Relaxed structures from a DFT study of these cases:
- solid Au(C11H20N2)(Me) (C11H20N2 has SMILES CC(C)(C)n1[c-][n+](C(C)(C)C)cc1); molecular crystal, 8 formula units per primitive cell
- gaseous Au(C11H20N2)(Me) (C11H20N2 has SMILES CC(C)(C)n1[c-][n+](C(C)(C)C)cc1); 8 formula units per primitive cell

They can include metastable forms, forms that only their symmetry keeps from distorting, and reference structures, such as a clean host or a free molecule. Many lattices were held, and may come from another functional.

The crystal (AuC12H23N2), relaxed in rev-vdW-DF2 with the lattice free:
{"group": "P2_1/c", "cell": {"a": 20.421, "b": 9.91, "c": 13.615, "beta": 103.7}, "sites": [["Au", "4e", 0.1314, 0.0184, 0.1972], ["Au", "4e", 0.4081, 0.5486, 0.1372], ["C", "4e", 0.0116, 0.6168, 0.1284], ["C", "4e", 0.0209, 0.6923, 0.3884], ["C", "4e", 0.04, 0.0559, 0.8642], ["C", "4e", 0.0415, 0.5858, 0.3197], ["C", "4e", 0.0459, 0.1171, 0.4463], ["C", "4e", 0.0755, 0.0738, 0.2991], ["C", "4e", 0.1126, 0.6175, 0.3084], ["C", "4e", 0.1715, 0.089, 0.4579], ["C", "4e", 0.1772, 0.1248, 0.5692], ["C", "4e", 0.1892, 0.5414, 0.5992], ["C", "4e", 0.1996, 0.5533, 0.9518], ["C", "4e", 0.2102, 0.1949, 0.4118], ["C", "4e", 0.2913, 0.706, 0.2556], ["C", "4e", 0.3075, 0.6445, 0.4381], ["C", "4e", 0.3133, 0.0359, 0.8129], ["C", "4e", 0.3289, 0.6128, 0.3402], ["C", "4e", 0.3707, 0.1671, 0.1326], ["C", "4e", 0.3852, 0.008, 0.4865], ["C", "4e", 0.4282, 0.5272, 0.7349], ["C", "4e", 0.4344, 0.1223, 0.2095], ["C", "4e", 0.4402, 0.6089, 0.2863], ["C", "4e", 0.4427, 0.2115, 0.3036], ["C", "4e", 0.4445, 0.6835, 0.4452], ["C", "4e", 0.4916, 0.1864, 0.0684], ["H", "4e", 0.0112, 0.5813, 0.6288], ["H", "4e", 0.0228, 0.7056, 0.8569], ["H", "4e", 0.0306, 0.1718, 0.1031], ["H", "4e", 0.0526, 0.1343, 0.5264], ["H", "4e", 0.0558, 0.6876, 0.4638], ["H", "4e", 0.0564, 0.1319, 0.8158], ["H", "4e", 0.063, 0.6363, 0.124], ["H", "4e", 0.0742, 0.0597, 0.9401], ["H", "4e", 0.1161, 0.7186, 0.276], ["H", "4e", 0.1308, 0.541, 0.2622], ["H", "4e", 0.1464, 0.6155, 0.3843], ["H", "4e", 0.1516, 0.0498, 0.607], ["H", "4e", 0.1574, 0.2262, 0.5792], ["H", "4e", 0.1696, 0.6281, 0.9825], ["H", "4e", 0.1763, 0.6448, 0.5703], ["H", "4e", 0.1831, 0.0262, 0.0331], ["H", "4e", 0.188, 0.2042, 0.9146], ["H", "4e", 0.1986, 0.5807, 0.873], ["H", "4e", 0.2095, 0.1703, 0.3325], ["H", "4e", 0.2309, 0.1237, 0.6078], ["H", "4e", 0.2366, 0.6881, 0.2416], ["H", "4e", 0.2433, 0.542, 0.6372], ["H", "4e", 0.252, 0.5574, 0.9969], ["H", "4e", 0.2533, 0.6246, 0.4261], ["H", "4e", 0.259, 0.0544, 0.8033], ["H", "4e", 0.2629, 0.1976, 0.4554], ["H", "4e", 0.3006, 0.6874, 0.7772], ["H", "4e", 0.3073, 0.6878, 0.1848], ["H", "4e", 0.3165, 0.7495, 0.9612], ["H", "4e", 0.3272, 0.1493, 0.1658], ["H", "4e", 0.3276, 0.0623, 0.7422], ["H", "4e", 0.3335, 0.5798, 0.501], ["H", "4e", 0.3411, 0.1023, 0.8735], ["H", "4e", 0.3507, 0.5614, 0.9358], ["H", "4e", 0.3622, 0.109, 0.0618], ["H", "4e", 0.3622, 0.1092, 0.4736], ["H", "4e", 0.3724, 0.2244, 0.6155], ["H", "4e", 0.3829, 0.5414, 0.7644], ["H", "4e", 0.3978, 0.1998, 0.3344], ["H", "4e", 0.4236, 0.5907, 0.6671], ["H", "4e", 0.4259, 0.7166, 0.5095], ["H", "4e", 0.4325, 0.0106, 0.4605], ["H", "4e", 0.4457, 0.2211, 0.0174], ["H", "4e", 0.4476, 0.1817, 0.7841], ["H", "4e", 0.4721, 0.5615, 0.7933], ["H", "4e", 0.4873, 0.1807, 0.3622], ["N", "4e", 0.007, 0.0909, 0.282], ["N", "4e", 0.0987, 0.0919, 0.4014], ["N", "4e", 0.4033, 0.6353, 0.3562], ["N", "4e", 0.4947, 0.14, 0.1653]]}

A free molecule (1 Au, 12 C, 23 H and 2 N atoms), relaxed in rev-vdW-DF2:
38
pbc="F F F"
H -2.688 1.749 0.94
H -1.863 -0.099 2.772
H 2.702 -1.181 -3.526
H 3.46 -2.086 -2.193
H 3.866 -0.372 -2.45
H -2.226 0.311 -2.506
H -0.456 0.21 -2.754
H -1.399 1.509 -3.544
H 0.362 3.276 -0.689
H 0.143 3.27 -2.463
H 1.077 1.965 -1.674
H -2.156 3.467 -0.444
H -3.228 2.244 -1.203
H -2.318 3.387 -2.21
H -0.667 -3.166 0.936
H 0.924 -3.662 1.585
H 0.835 -2.666 0.101
H 1.909 -0.199 2.768
H 2.363 -0.907 1.188
H 2.453 -1.899 2.674
H -0.169 -1 3.981
H 0.383 -2.677 3.797
H -1.235 -2.229 3.223
Au 1.506 -0.546 -1.228
C -1.857 1.06 0.891
C -1.446 0.14 1.803
C -0.036 0.015 0.03
N -0.99 0.976 -0.186
N -0.335 -0.492 1.269
C 3.042 -1.106 -2.479
C -1.304 0.901 -2.632
C 0.208 2.632 -1.569
C -2.271 2.78 -1.296
C 0.376 -2.848 1.086
C 1.881 -1.114 2.156
C -0.197 -1.877 3.316
C -1.085 1.82 -1.423
C 0.435 -1.583 1.952

A free molecule (1 Au, 12 C, 23 H and 2 N atoms), relaxed in rev-vdW-DF2:
38
pbc="F F F"
H 0.409 -1.421 -2.997
H 2.105 0.661 -2.51
H -1.019 1.067 4.356
H -1.921 -0.454 4.151
H -2.631 1.082 3.603
H -0.511 -3.37 -2.292
H -1.708 -2.234 -2.997
H -2.243 -3.579 -1.97
H -3.528 -2.009 -0.546
H -2.951 -0.608 -1.496
H -2.707 -0.648 0.277
H -0.992 -2.276 1.284
H -0.068 -3.363 0.204
H -1.814 -3.642 0.471
H 3.589 1.659 -1.115
H 3.322 3.249 -0.373
H 2.395 2.8 -1.819
H -0.062 2.598 1.035
H 0.24 3.307 -0.58
H 1.225 3.822 0.82
H 2.94 2.186 1.833
H 3.128 0.557 1.121
H 1.649 0.965 2.043
Au -0.833 0.253 1.821
C 0.491 -0.795 -2.119
C 1.336 0.242 -1.877
C 0.022 -0.007 -0.043
N -0.306 -0.939 -0.995
N 1.041 0.715 -0.608
C -1.688 0.514 3.676
C -1.452 -2.83 -2.108
C -2.726 -1.261 -0.638
C -1.039 -2.868 0.357
C 2.822 2.413 -0.881
C 0.719 2.965 0.351
C 2.405 1.357 1.345
C -1.382 -1.973 -0.84
C 1.743 1.862 0.057
